Relaxed structures: In0.375Al0.0625Ga0.5625As0.3125P0.6875/AlAs0.4375P0.5625 on AlAs0.3125P0.6875(110)

Each layer is strained to the substrate's lattice, and an alloy is one quasirandom cell.

Bulk In0.375Al0.0625Ga0.5625As0.3125P0.6875, strained in its (110) plane (1 Al, 5 As, 9 Ga, 6 In and 11 P atoms), relaxed in r2SCAN+rVV10:
32
Lattice="7.8164 0 0 0 11.054 0 0 0 8.1534" pbc="T T T"
In 7.777 0.119 1.042
P 1.96 3.918 1.04
P 5.856 3.926 1.036
Ga 3.949 0.065 1.118
In 0.001 5.448 1.12
In 3.906 5.483 1.054
As 2.048 9.675 1.129
P 5.765 9.679 1.141
P 3.917 1.403 3.056
Ga 1.994 2.737 3.081
Ga 5.827 2.748 3.083
P 7.808 7.034 3.059
Ga 1.981 8.279 3.097
Ga 5.832 8.311 3.056
P 7.813 1.509 3.153
P 3.915 6.916 3.163
Ga 3.915 0.115 5.017
In 7.813 5.46 5.011
As 1.947 9.797 4.984
As 5.869 9.783 4.988
Ga 7.809 0.158 5.057
P 2.065 4.038 5.065
P 5.76 4.038 5.064
Ga 3.92 5.472 5.053
P 7.811 1.463 7.025
P 3.92 6.731 7.022
As 3.908 1.339 7.149
Al 1.947 2.776 7.104
Ga 5.861 2.772 7.095
As 7.804 6.849 7.149
In 2.034 8.336 7.094
In 5.78 8.377 7.148

A superlattice of the two layers (34 Al, 24 As, 18 Ga, 12 In and 40 P atoms), relaxed in r2SCAN:
128
Lattice="7.8164 0 0 0 11.054 0 0 0 32.0425" pbc="T T T"
Ga 3.947 0.001 1.023
In 0 5.524 1
As 2.048 9.565 1.015
P 5.764 9.57 1.012
In 7.778 0.02 1.068
P 1.954 3.967 1.057
P 5.862 3.97 1.063
In 3.909 5.526 1.071
P 3.916 1.357 2.98
P 7.809 7.018 3.018
Ga 5.83 8.295 3.002
P 7.813 1.474 3.133
Ga 1.992 2.718 3.056
Ga 5.827 2.724 3.067
Ga 1.982 8.27 3.059
P 3.913 6.913 3.19
As 1.947 9.785 4.949
As 5.87 9.77 4.938
Ga 3.916 0.104 4.971
Ga 7.808 0.144 5.049
P 2.066 4.005 5.045
In 7.812 5.428 4.964
P 5.757 4.004 5.052
Ga 3.92 5.444 5.052
P 7.81 1.441 7.02
P 3.92 6.707 7.017
As 3.908 1.319 7.115
Al 1.946 2.752 7.083
Ga 5.862 2.752 7.088
As 7.803 6.819 7.111
In 2.032 8.314 7.057
In 5.781 8.355 7.1
Ga 3.949 0.045 9.237
In 7.78 0.091 9.186
P 1.958 3.898 9.165
P 5.859 3.907 9.179
In 3.907 5.462 9.205
In 0.003 5.434 9.256
As 2.052 9.648 9.256
P 5.763 9.656 9.251
P 3.917 1.373 11.185
Ga 1.991 2.71 11.197
Ga 5.831 2.719 11.219
P 7.809 7.023 11.199
Ga 1.983 8.266 11.234
Ga 5.832 8.299 11.171
P 7.815 1.473 11.307
P 3.917 6.902 11.311
As 5.869 9.75 13.118
As 1.948 9.755 13.147
Ga 3.915 0.087 13.151
Ga 7.81 0.127 13.223
P 2.056 4.038 13.152
P 5.771 4.034 13.185
Ga 3.921 5.462 13.206
In 7.815 5.469 13.169
As 3.908 1.379 15.241
P 7.812 1.429 15.21
Al 1.933 2.78 15.168
Ga 5.879 2.794 15.222
P 3.918 6.687 15.213
In 2.024 8.306 15.28
In 5.798 8.322 15.266
As 7.811 6.773 15.379
Al 7.815 0.148 17.22
Al 3.953 5.472 17.213
As 1.965 4.076 17.259
P 5.849 4.078 17.255
Al 3.911 0.152 17.367
Al 7.769 5.428 17.353
As 1.96 9.802 17.379
As 5.859 9.799 17.392
As 3.924 6.886 19.225
As 7.802 1.439 19.292
Al 1.996 2.794 19.338
Al 5.82 2.838 19.285
As 7.799 6.885 19.306
Al 1.951 8.302 19.282
Al 5.863 8.35 19.342
P 3.924 1.445 19.35
Al 3.954 0.048 21.277
Al 7.769 0.014 21.279
P 1.961 4.167 21.269
P 5.855 4.165 21.261
Al 3.911 5.516 21.266
Al 7.813 5.502 21.309
As 1.962 9.69 21.275
P 5.852 9.689 21.288
P 3.922 1.422 23.21
P 7.802 1.427 23.178
Al 1.958 2.748 23.167
Al 5.857 2.79 23.201
P 3.922 6.906 23.182
P 7.801 6.909 23.212
Al 1.96 8.233 23.22
Al 5.855 8.279 23.188
Al 7.814 0.077 25.118
Al 3.955 5.545 25.113
Al 7.767 5.533 25.134
Al 3.91 0.111 25.186
As 1.96 4.149 25.17
P 5.854 4.148 25.155
As 1.962 9.707 25.159
As 5.854 9.704 25.176
As 7.803 1.435 27.142
As 3.923 6.896 27.145
Al 1.952 8.309 27.145
P 3.923 1.437 27.17
Al 1.995 2.806 27.22
Al 5.822 2.848 27.154
As 7.8 6.89 27.153
Al 5.863 8.355 27.211
Al 7.769 0.034 29.135
Al 3.954 0.07 29.122
Al 3.913 5.493 29.143
Al 7.81 5.482 29.144
As 1.963 9.725 29.114
P 5.851 9.719 29.145
P 1.966 4.142 29.187
P 5.85 4.139 29.155
P 7.805 1.445 31.014
P 3.924 6.929 31.001
P 7.796 6.969 30.972
Al 1.97 8.236 31.028
Al 5.839 8.311 31.05
P 3.923 1.367 31.103
Al 1.973 2.721 31.098
Al 5.846 2.746 31.089
